Relaxed structures from a DFT study of these cases:
- Sn on In's site with added H near the interface of amorphous Al2O3 on amorphous In3GaZn2O8
- Sn on In's site near the interface of amorphous Al2O3 on amorphous In3GaZn2O8

They can include metastable forms and reference structures, such as a clean host or a free molecule. Learned potentials proposed many of the starting structures, and made any amorphous part.

A periodic cell (Al52Ga10HIn29O158SnZn20, charge +2), relaxed in r2SCAN:
271
Lattice="11 0 0 0 11 0 0 0 26.1985" pbc="T T T"
O 0.37 10.124 0.21
In 8.302 3.5 0.317
O 7.532 9.445 0.276
In 2.545 3.757 0.6
O 5.578 7.115 0.61
Zn 6.867 0.194 0.813
Zn 3.559 0.38 0.774
Ga 5.751 5.234 1.049
O 9.277 5.175 0.995
In 3.505 7.453 1.091
In 9.404 9.145 1.112
O 5.994 3.184 1.16
O 1.359 7.773 1.19
O 3.868 5.21 1.414
In 0.124 6.072 1.429
Zn 0.031 2.517 1.577
O 9.166 2.27 1.735
O 3.304 9.7 1.73
O 3.322 2.071 1.93
Zn 1.364 9.746 1.944
O 1.049 4.028 2.289
O 5.858 0.127 2.485
O 0.873 0.858 2.52
O 9.463 7.515 2.454
O 8.883 10.543 2.606
Zn 8.481 5.741 2.666
In 5.36 2.147 2.809
O 6.555 5.627 2.772
O 3.97 7.281 3.166
Zn 4.119 5.199 3.391
Ga 10.376 0.17 3.465
Ga 2.337 1.58 3.453
Zn 8.853 2.774 3.537
In 4.327 9.481 3.547
O 0.596 6.563 3.678
O 0.279 9.501 3.654
O 7.176 1.955 4.033
O 9.448 4.545 4.037
In 7.306 10.69 4.138
O 4.74 3.564 4.212
Ga 10.226 7.791 4.152
O 6.199 8.918 4.165
O 3.469 0.344 4.29
In 0.654 4.472 4.327
Zn 2.357 7.158 4.295
O 10.084 1.555 4.6
In 6.442 6.904 4.562
O 2.68 5.324 4.836
O 1.777 2.601 4.892
O 8.573 7.188 5.075
O 3.055 8.706 5.277
Zn 1.291 9.521 5.332
In 6.323 2.955 5.648
O 8.82 10.215 5.644
O 6.865 5.039 5.709
O 6.28 0.36 5.993
Zn 4.242 0.509 6.033
O 10.899 8.185 5.956
In 8.979 5.077 6.058
In 3.162 3.893 6.154
In 9.209 1.125 6.443
O 0.122 4.854 6.362
O 5.364 7.095 6.416
Zn 1.25 1.56 6.508
O 4.514 2.376 6.565
O 8.177 2.987 6.766
In 8.881 8.465 6.869
O 1.48 10.644 6.852
Zn 0.424 6.615 7.051
In 3.944 8.296 7.203
Zn 5.923 5.533 7.361
O 10.732 1.668 7.667
O 2.159 2.861 7.715
O 9.384 6.51 7.683
O 4.398 10.358 7.711
O 1.869 7.798 7.92
Sn 6.44 10.822 7.924
O 4.211 4.748 8.056
O 7.233 8.935 8.178
Ga 0.988 9.513 8.176
O 8.31 0.545 8.325
O 5.964 1.68 8.651
In 4.069 2.58 8.689
O 10.223 9.223 8.792
In 7.72 2.792 8.869
In 0.433 3.067 9.019
O 6.849 4.837 8.962
Zn 8.684 5.579 9.227
O 4.537 8.21 9.413
O 9.492 3.825 9.606
O 1.806 9.732 9.85
Zn 2.207 7.59 9.875
In 3.921 10.236 9.939
In 9.378 0.032 9.999
O 3.225 1.203 10.043
In 4.779 5.316 10.019
O 6.137 10.448 10.122
In 6.642 8.249 10.15
Ga 10.139 8.04 10.32
O 1.881 3.736 10.364
O 8.504 7.153 10.425
H 6.519 0.261 10.519
O 10.801 1.422 10.462
O 0.503 6.901 10.603
Zn 1.454 0.49 10.713
O 4.733 3.351 10.7
O 7.864 1.706 10.825
O 3.188 6.398 11.028
O 6.01 6.454 11.265
Ga 3.06 2.711 11.527
O 9.786 9.508 11.469
Zn 6.33 2.81 11.706
In 9.425 2.764 11.723
In 1.466 5.293 11.819
O 3.727 9.656 12.044
Zn 7.862 6.182 12.116
O 10.792 4.083 12.345
In 4.49 7.574 12.265
O 2.095 1.298 12.352
O 7.744 4.221 12.425
O 6.286 8.784 12.422
O 5.38 1.403 12.722
O 2.946 4.066 12.788
Zn 5.457 10.51 12.83
Ga 9.857 8.907 13.245
O 10.015 1.383 13.314
O 8.601 7.5 13.404
Ga 0.836 1.42 13.647
O 0.576 8.353 13.662
In 2.406 9.471 13.659
O 0.934 5.639 13.974
O 3.408 7.562 13.961
Al 10.93 4.226 14.079
O 5.656 3.857 14.178
Al 7.523 4.144 14.246
Ga 5.845 2.019 14.375
Zn 3.812 4.458 14.364
In 7.079 8.509 14.499
O 7.661 2.373 14.58
O 1.256 10.926 14.609
O 0.893 2.901 14.72
O 6.24 10.428 14.677
O 9.352 4.556 14.78
O 9.329 9.865 14.759
Al 0.717 7.068 14.896
In 9.123 1.031 15.23
O 7.212 5.67 15.259
O 3.021 9.371 15.709
Al 8.908 5.94 15.85
O 10.157 7.22 15.771
Al 3.609 7.625 15.837
O 4.007 5.752 15.865
O 5.589 7.665 15.877
O 5.179 1.521 16.029
O 1.882 6.879 16.173
Al 6.102 0.009 16.332
O 2.961 3.512 16.277
Al 5.734 5.825 16.342
Al 9.718 8.917 16.267
Al 1.784 10.499 16.307
Al 1.177 2.639 16.496
O 8.031 8.424 16.559
O 10.342 2.061 16.67
Al 2.315 5.187 16.675
O 7.794 0.336 16.8
O 1.997 1.133 16.893
O 0.22 9.689 16.934
Al 4.465 2.861 17.011
O 0.588 4.303 17.038
O 5.697 4.152 17.183
O 8.827 5.088 17.395
O 5.45 9.789 17.395
Al 9.731 3.533 17.462
Al 6.506 8.238 17.463
O 3.815 7.725 17.836
O 7.992 2.833 17.861
O 6.588 6.383 17.919
Al 7.229 4.422 18.084
O 2.54 10.226 18.2
Al 7.866 1.177 18.365
O 2.503 5.293 18.427
Al 4.042 9.372 18.357
O 4.126 2.034 18.5
Al 2.468 1.109 18.742
Al 0.777 9.594 18.683
O 1.364 2.568 18.823
Al 2.679 6.946 18.944
Al 1.083 4.365 19.103
O 6.405 0.564 19.17
O 10.124 3.478 19.24
O 1.286 7.971 19.154
O 6.801 8.525 19.222
O 10.118 9.076 19.312
O 9.287 0.859 19.382
O 10.99 5.722 19.488
O 0.758 0.2 19.565
Al 10.836 1.84 19.575
Al 7.179 6.794 19.666
O 7.47 4.735 19.841
Al 10.629 7.419 19.935
Al 5.008 1.51 19.977
Al 9.39 5.028 20.043
O 8.884 6.796 20.047
O 4.495 9.34 20.139
Al 6.343 9.96 20.299
Al 9.44 10.338 20.296
O 3.301 0.833 20.422
O 3.408 6.773 20.535
O 5.896 6.377 20.842
O 5.871 2.82 20.941
O 1.824 4.302 20.889
O 7.928 10.198 21.093
O 0.402 1.901 21.301
Al 6.078 4.632 21.296
Al 4.798 7.749 21.287
O 5.521 0.34 21.414
Al 0.919 0.185 21.483
Al 3.743 10.427 21.521
Al 2.927 5.488 21.63
O 0.124 7.406 21.646
O 2.019 9.802 21.559
O 9.748 4.663 21.744
O 10.373 10.409 21.768
O 6.149 8.751 21.953
Al 1.37 3.086 22.09
O 4.341 4.559 22.192
Al 6.418 1.676 22.263
Al 1.671 8.146 22.406
Al 0.138 5.755 22.576
O 3.617 8.304 22.572
O 8.109 2.142 22.688
Al 7.542 9.493 22.664
O 7.135 4.778 22.803
O 1.919 6.321 22.801
Al 8.691 3.869 22.916
O 2.763 2.387 22.978
O 0.688 4.067 23.321
O 3.929 10.884 23.34
O 0.979 0.412 23.462
Al 4.12 3.388 23.509
O 8.977 8.856 23.491
Al 10.444 9.983 23.463
O 7.013 10.981 23.633
O 5.558 2.349 23.683
Al 2.613 0.87 23.9
O 0.729 8.79 23.885
O 10.127 5.944 24.012
O 5.008 6.42 24.044
Al 8.343 1.223 24.236
Al 6.545 5.716 24.218
Al 4.119 7.872 24.198
Al 5.359 10.749 24.381
Al 9.293 7.369 24.489
O 9.782 0.279 24.594
O 9.269 3.491 24.56
O 7.574 7.054 24.838
O 5.37 9.045 24.823
Al 10.962 4.103 24.912
O 4 3.388 25.29
Al 0.466 0.708 25.37
O 2.806 8.041 25.351
O 2.294 0.77 25.588
Al 5.67 2.584 25.598
O 6.564 4.556 25.559
Al 1.013 8.439 25.65
O 7.427 1.745 25.66
O 5.156 0.739 25.849
O 0.341 2.459 25.821
Al 6.55 8.159 25.817
O 10.245 7.832 25.892
O 1.049 5.033 25.986

A periodic cell (Al52Ga10HIn29O158SnZn20, charge +2), relaxed in r2SCAN:
271
Lattice="11 0 0 0 11 0 0 0 26.1985" pbc="T T T"
O 0.349 10.131 0.233
In 8.323 3.47 0.315
O 7.533 9.439 0.263
In 2.557 3.787 0.578
O 5.596 7.125 0.633
Zn 6.848 0.184 0.77
Zn 3.55 0.388 0.759
O 9.286 5.137 1.019
Ga 5.761 5.239 1.046
In 3.517 7.459 1.095
In 9.389 9.127 1.111
O 6.003 3.182 1.159
O 1.361 7.783 1.202
O 3.878 5.223 1.419
In 0.12 6.082 1.415
Zn 0.057 2.586 1.546
O 3.283 9.722 1.74
O 9.209 2.231 1.756
O 3.309 2.091 1.91
Zn 1.346 9.722 1.964
O 1.062 4.078 2.275
O 5.848 0.133 2.443
O 0.897 0.911 2.506
O 9.436 7.495 2.457
O 8.839 10.521 2.619
Zn 8.463 5.71 2.672
In 5.323 2.149 2.79
O 6.54 5.628 2.785
O 3.983 7.303 3.173
Ga 10.362 0.259 3.323
Zn 4.128 5.212 3.401
Ga 2.367 1.603 3.463
Zn 8.832 2.773 3.541
In 4.313 9.496 3.545
O 0.6 6.582 3.667
O 0.21 9.558 3.664
O 7.13 1.975 4.014
O 9.439 4.528 4.039
In 7.255 10.758 4.093
O 4.706 3.557 4.211
Ga 10.193 7.735 4.157
O 6.181 8.985 4.244
O 3.596 0.429 4.271
In 0.667 4.491 4.309
Zn 2.364 7.163 4.301
O 9.94 1.449 4.623
In 6.436 6.932 4.565
O 2.688 5.327 4.837
O 1.749 2.603 4.882
O 8.549 7.187 5.107
O 3.002 8.763 5.241
Zn 1.244 9.535 5.344
H 9.706 9.913 5.356
In 6.294 3.02 5.626
O 6.865 5.071 5.706
O 8.834 10.122 5.725
O 10.824 8.199 5.938
Zn 4.38 0.528 6.021
O 6.508 0.429 6.115
In 8.979 5.03 6.078
In 3.143 3.896 6.185
O 0.131 4.893 6.301
O 5.245 7.027 6.324
In 9.075 1.171 6.5
Zn 1.157 1.598 6.511
O 4.546 2.379 6.602
O 8.09 3.031 6.797
O 1.228 10.673 6.863
Zn 0.441 6.607 7.045
In 8.854 8.306 7.031
In 3.914 8.293 7.158
Zn 5.87 5.539 7.356
O 10.601 1.988 7.527
O 4.425 10.353 7.611
O 2.118 2.845 7.709
O 9.397 6.388 7.721
O 1.818 7.788 7.861
O 4.191 4.721 8.068
O 7.151 8.841 8.119
Sn 6.432 10.785 8.073
Ga 0.922 9.482 8.2
O 8.326 0.492 8.37
In 3.974 2.553 8.693
O 5.954 1.685 8.848
O 10.168 9.138 8.783
In 7.744 2.845 8.902
O 6.827 4.848 8.95
In 0.386 3.044 9.103
Zn 8.648 5.601 9.331
O 4.378 8.111 9.289
O 9.451 3.855 9.716
Zn 2.274 7.509 9.819
O 1.77 9.665 9.841
In 3.9 10.122 9.928
O 3.23 1.081 9.979
In 4.825 5.186 10.077
In 6.562 8.248 10.134
O 6.058 10.334 10.115
In 9.276 0.081 10.178
O 10.835 1.369 10.373
O 1.875 3.732 10.368
O 8.498 7.23 10.425
Ga 10.173 8.056 10.363
O 0.53 6.889 10.597
Zn 1.463 0.451 10.676
O 4.656 3.209 10.685
O 7.941 1.674 10.832
Zn 5.957 1.601 10.93
O 3.208 6.313 11.035
O 6.011 6.46 11.204
O 9.855 9.53 11.51
Ga 3.017 2.736 11.572
In 1.445 5.297 11.84
In 9.246 2.913 11.87
O 3.708 9.539 12.023
Zn 7.902 6.331 12.148
O 2.091 1.291 12.318
In 4.478 7.465 12.311
O 10.866 3.983 12.397
O 7.937 4.481 12.548
O 6.259 8.659 12.51
O 5.261 1.254 12.686
O 2.938 4.088 12.822
Zn 5.428 10.374 12.867
O 10.001 1.374 13.28
Ga 9.902 8.98 13.299
O 8.664 7.583 13.45
Ga 0.821 1.431 13.607
O 0.597 8.36 13.698
In 2.418 9.457 13.654
O 0.914 5.656 13.993
O 3.395 7.53 13.999
Al 10.951 4.22 14.128
Ga 5.861 2.083 14.195
O 5.671 3.92 14.22
Al 7.528 4.211 14.255
O 7.683 2.401 14.43
Zn 3.825 4.485 14.384
In 7.103 8.485 14.541
O 1.277 10.939 14.577
O 0.909 2.877 14.731
O 6.283 10.402 14.663
O 9.38 9.923 14.811
O 9.411 4.513 14.939
Al 0.725 7.079 14.93
In 9.12 1.078 15.213
O 7.261 5.715 15.31
O 3.035 9.382 15.708
O 10.175 7.246 15.822
O 5.216 1.567 15.901
O 4.027 5.768 15.902
Al 8.951 5.95 15.923
Al 3.619 7.634 15.859
O 5.6 7.681 15.908
O 1.894 6.884 16.204
Al 6.104 0.052 16.275
O 2.982 3.526 16.271
Al 9.736 8.95 16.3
Al 1.792 10.516 16.277
Al 5.756 5.846 16.369
Al 1.196 2.641 16.498
O 8.049 8.467 16.596
O 10.356 2.064 16.686
Al 2.345 5.193 16.69
O 7.785 0.394 16.773
O 2.023 1.139 16.876
Al 4.513 2.864 16.943
O 0.252 9.71 16.938
O 0.612 4.312 17.045
O 5.723 4.17 17.197
Al 9.752 3.562 17.441
O 5.465 9.844 17.386
O 8.858 5.136 17.488
Al 6.514 8.278 17.473
O 8.014 2.866 17.849
O 3.832 7.757 17.849
O 6.599 6.41 17.945
Al 7.244 4.445 18.105
O 2.559 10.251 18.209
Al 7.885 1.205 18.345
O 4.177 2.02 18.433
O 2.519 5.309 18.441
Al 4.063 9.408 18.351
Al 2.507 1.128 18.706
Al 0.8 9.613 18.678
O 1.393 2.573 18.808
Al 2.688 6.967 18.94
Al 1.09 4.376 19.094
O 6.442 0.592 19.184
O 10.156 3.494 19.231
O 1.3 7.994 19.166
O 6.803 8.559 19.233
O 10.126 9.091 19.295
O 9.298 0.876 19.37
O 0.01 5.742 19.501
O 0.762 0.207 19.568
Al 10.856 1.85 19.552
Al 7.189 6.828 19.673
Al 5.034 1.542 19.942
O 7.476 4.748 19.864
Al 10.64 7.441 19.933
Al 9.402 5.047 20.022
O 8.894 6.818 20.053
O 4.506 9.375 20.144
Al 6.357 9.997 20.3
Al 9.45 10.353 20.282
O 3.328 0.88 20.393
O 3.42 6.796 20.53
O 5.868 2.853 20.925
O 1.841 4.309 20.88
O 5.909 6.411 20.855
O 7.945 10.208 21.097
O 0.41 1.911 21.29
Al 6.091 4.662 21.287
Al 4.8 7.781 21.283
O 5.532 0.373 21.413
Al 0.919 0.196 21.466
Al 3.758 10.486 21.496
Al 2.936 5.504 21.616
O 0.129 7.435 21.649
O 2.045 9.835 21.568
O 9.748 4.682 21.735
O 10.382 10.41 21.76
O 6.146 8.777 21.969
Al 1.38 3.095 22.077
Al 6.414 1.72 22.242
O 4.35 4.584 22.194
Al 1.687 8.159 22.403
Al 0.145 5.767 22.554
O 3.616 8.285 22.585
O 8.109 2.145 22.686
Al 7.557 9.496 22.661
O 7.14 4.783 22.803
O 1.919 6.327 22.788
Al 8.696 3.874 22.902
O 2.768 2.393 22.976
O 0.692 4.075 23.303
O 3.93 10.897 23.328
O 0.967 0.423 23.464
Al 4.122 3.403 23.499
O 8.992 8.859 23.493
Al 10.458 9.994 23.455
O 7.021 10.966 23.648
O 5.566 2.371 23.677
Al 2.606 0.872 23.891
O 0.741 8.803 23.894
O 10.156 5.952 24.013
O 5.016 6.414 24.102
Al 8.331 1.203 24.221
Al 6.557 5.71 24.223
Al 4.116 7.863 24.206
Al 5.357 10.743 24.363
Al 9.307 7.372 24.482
O 9.778 0.281 24.593
O 9.268 3.522 24.555
O 7.589 7.051 24.835
O 5.357 9.046 24.833
Al 10.958 4.141 24.885
O 4.008 3.402 25.283
Al 0.455 0.721 25.365
O 2.806 8.038 25.365
O 2.283 0.766 25.582
Al 5.676 2.596 25.587
O 6.581 4.552 25.567
O 7.434 1.742 25.655
Al 1.016 8.446 25.655
O 5.151 0.747 25.829
O 0.336 2.479 25.804
Al 6.549 8.152 25.802
O 10.253 7.817 25.902
O 1.052 5.051 25.973

A periodic cell (Al52Ga10HIn29O158SnZn20, charge +2), relaxed in HSE06:
271
Lattice="11 0 0 0 11 0 0 0 26.1985" pbc="T T T"
O 0.38 10.113 0.209
In 8.332 3.476 0.285
O 7.541 9.412 0.275
In 2.578 3.732 0.603
O 5.586 7.117 0.625
Zn 6.867 0.152 0.797
Zn 3.564 0.349 0.752
O 9.345 5.125 0.969
Ga 5.761 5.224 1.029
O 5.992 3.154 1.14
In 3.526 7.452 1.093
In 9.405 9.122 1.102
O 1.381 7.749 1.178
O 3.884 5.197 1.417
In 0.16 6.05 1.383
Zn 0.047 2.472 1.57
O 9.173 2.265 1.721
O 3.305 9.683 1.749
O 3.323 2.029 1.931
Zn 1.36 9.741 1.942
O 1.078 3.982 2.288
O 9.464 7.489 2.423
O 5.877 0.079 2.494
O 0.874 0.831 2.569
Zn 8.536 5.681 2.622
O 8.885 10.499 2.616
O 6.601 5.613 2.726
In 5.373 2.093 2.765
O 3.996 7.265 3.179
Zn 4.083 5.12 3.384
Ga 10.368 0.124 3.494
Ga 2.354 1.558 3.473
Zn 8.85 2.703 3.533
O 0.598 6.512 3.622
O 0.284 9.463 3.647
In 4.305 9.468 3.562
O 7.151 1.913 4.035
O 9.413 4.494 4.032
Ga 10.229 7.748 4.108
O 4.737 3.483 4.164
In 7.302 10.672 4.159
O 3.509 0.334 4.315
In 0.636 4.444 4.298
Zn 2.346 7.108 4.255
O 6.152 8.919 4.255
In 6.507 6.903 4.436
O 10.038 1.495 4.629
O 1.766 2.584 4.897
O 2.714 5.293 4.859
O 8.559 7.162 5.026
O 2.996 8.659 5.278
Zn 1.226 9.491 5.376
In 6.28 2.978 5.593
O 8.82 10.189 5.62
O 6.76 5.103 5.669
O 10.859 8.121 5.897
Zn 4.328 0.542 6.038
In 8.939 5.058 6.026
O 6.371 0.428 6.124
In 3.07 3.863 6.215
O 0.092 4.868 6.282
In 9.085 1.099 6.458
Zn 1.112 1.579 6.515
O 4.525 2.418 6.617
O 5.495 7.288 6.586
O 8.07 3.017 6.748
In 8.914 8.456 6.847
O 1.276 10.645 6.88
H 6.156 7.897 7.035
Zn 0.366 6.584 7.053
In 3.761 8.336 7.212
Zn 5.86 5.453 7.355
O 10.563 1.932 7.551
O 9.308 6.458 7.634
O 4.377 10.351 7.65
O 2.092 2.82 7.745
O 1.752 7.782 7.902
O 4.148 4.783 8.042
O 7.101 8.808 7.952
Sn 6.401 10.792 8.05
Ga 0.891 9.505 8.233
O 8.282 0.487 8.371
In 3.961 2.528 8.695
O 10.138 9.163 8.77
O 5.937 1.68 8.884
In 7.751 2.83 8.854
O 6.807 4.813 8.941
In 0.342 3.019 9.108
Zn 8.629 5.611 9.248
O 4.354 8.104 9.269
O 9.432 3.864 9.677
Zn 2.174 7.553 9.874
O 1.771 9.662 9.857
In 3.914 10.119 9.949
O 3.239 1.061 9.976
In 6.526 8.191 10.001
In 4.727 5.225 10.055
O 6.087 10.242 10.059
In 9.241 0.112 10.181
Ga 10.093 8.082 10.344
O 10.833 1.339 10.359
O 1.803 3.776 10.367
O 8.436 7.23 10.381
O 0.439 6.913 10.625
Zn 1.478 0.463 10.688
O 4.58 3.253 10.661
O 7.937 1.721 10.825
Zn 5.942 1.716 10.952
O 3.148 6.356 11.041
O 5.947 6.486 11.141
O 9.787 9.541 11.504
Ga 2.944 2.816 11.572
In 1.381 5.333 11.848
In 9.204 2.948 11.897
O 3.696 9.552 12.039
Zn 7.847 6.375 12.141
O 2.073 1.355 12.312
In 4.453 7.48 12.308
O 10.839 3.979 12.406
O 7.911 4.519 12.566
O 6.215 8.608 12.592
O 5.324 1.244 12.691
O 2.918 4.163 12.813
Zn 5.448 10.361 12.887
O 10.001 1.407 13.302
Ga 9.881 8.988 13.301
O 8.641 7.607 13.453
Ga 0.82 1.448 13.621
O 0.582 8.38 13.712
In 2.416 9.438 13.681
O 0.854 5.682 13.969
O 3.391 7.528 14.007
Al 10.934 4.223 14.136
Ga 5.877 2.07 14.218
O 5.663 3.904 14.233
Al 7.515 4.221 14.27
O 7.691 2.413 14.433
Zn 3.82 4.47 14.397
In 7.081 8.48 14.568
O 1.319 10.958 14.573
O 0.919 2.9 14.738
O 6.301 10.412 14.689
O 9.398 9.945 14.817
O 9.401 4.517 14.947
Al 0.708 7.085 14.935
In 9.117 1.091 15.223
O 7.255 5.71 15.333
O 3.023 9.367 15.723
O 10.161 7.251 15.828
O 5.23 1.565 15.92
O 4.028 5.765 15.92
Al 8.948 5.945 15.934
Al 3.609 7.621 15.87
O 5.598 7.672 15.933
O 1.886 6.859 16.193
Al 6.119 0.051 16.301
O 2.994 3.524 16.277
Al 9.733 8.959 16.296
Al 1.794 10.519 16.286
Al 5.753 5.843 16.394
Al 1.196 2.643 16.506
O 8.044 8.483 16.596
O 10.357 2.076 16.677
Al 2.351 5.186 16.709
O 7.797 0.41 16.785
O 2.019 1.141 16.886
O 0.254 9.708 16.941
Al 4.523 2.863 16.958
O 0.624 4.306 17.061
O 5.731 4.169 17.215
O 5.471 9.838 17.399
Al 9.761 3.56 17.459
O 8.87 5.132 17.497
Al 6.519 8.272 17.485
O 8.027 2.87 17.869
O 3.821 7.751 17.855
O 6.612 6.403 17.957
Al 7.256 4.448 18.116
O 2.562 10.252 18.21
Al 7.898 1.21 18.359
O 4.184 2.017 18.444
Al 4.062 9.401 18.352
O 2.522 5.306 18.454
Al 2.516 1.125 18.714
Al 0.806 9.608 18.681
O 1.401 2.567 18.823
Al 2.691 6.962 18.955
Al 1.095 4.369 19.106
O 6.453 0.591 19.185
O 10.173 3.49 19.243
O 1.307 7.992 19.172
O 6.804 8.543 19.241
O 10.139 9.085 19.301
O 9.315 0.875 19.375
O 0.018 5.738 19.506
O 0.769 0.197 19.579
Al 10.872 1.845 19.568
Al 7.2 6.816 19.686
Al 5.046 1.534 19.948
O 7.486 4.75 19.874
Al 10.652 7.436 19.941
Al 9.414 5.046 20.031
O 8.906 6.813 20.058
O 4.513 9.369 20.142
Al 6.366 9.988 20.301
Al 9.47 10.352 20.282
O 3.344 0.869 20.393
O 3.434 6.784 20.537
O 5.878 2.847 20.936
O 1.852 4.304 20.891
O 5.922 6.402 20.871
O 7.96 10.201 21.085
O 0.431 1.9 21.298
Al 6.104 4.654 21.305
Al 4.813 7.775 21.281
O 5.546 0.369 21.409
Al 0.933 0.184 21.477
Al 3.773 10.477 21.493
Al 2.949 5.496 21.628
O 2.063 9.828 21.575
O 9.764 4.671 21.737
O 0.15 7.422 21.651
O 10.394 10.403 21.763
O 6.156 8.784 21.955
Al 1.395 3.089 22.083
Al 6.429 1.711 22.248
O 4.36 4.573 22.211
Al 1.701 8.148 22.404
Al 0.155 5.756 22.567
O 3.63 8.272 22.583
Al 7.568 9.496 22.649
O 8.119 2.147 22.69
O 7.155 4.774 22.817
O 1.93 6.317 22.794
Al 8.718 3.875 22.911
O 2.781 2.386 22.982
O 0.702 4.061 23.312
O 3.953 10.889 23.321
O 0.989 0.414 23.46
Al 4.137 3.387 23.511
O 8.994 8.847 23.48
Al 10.46 9.969 23.45
O 7.038 10.963 23.634
O 5.573 2.346 23.683
Al 2.628 0.859 23.883
O 0.753 8.793 23.885
O 10.144 5.946 24
O 5.035 6.412 24.104
Al 8.35 1.201 24.218
Al 6.572 5.708 24.229
Al 4.132 7.858 24.204
Al 5.381 10.735 24.354
Al 9.314 7.366 24.477
O 9.793 0.264 24.578
O 9.298 3.488 24.552
O 7.598 7.049 24.837
O 5.378 9.04 24.82
Al 10.995 4.064 24.905
Al 0.481 0.686 25.342
O 4.023 3.37 25.293
O 2.826 8.038 25.363
O 2.309 0.741 25.569
O 7.442 1.731 25.644
Al 5.685 2.55 25.591
O 6.604 4.564 25.583
Al 1.031 8.441 25.645
O 5.176 0.709 25.839
O 0.354 2.425 25.815
Al 6.553 8.14 25.8
O 10.265 7.832 25.882
O 1.088 4.983 25.982
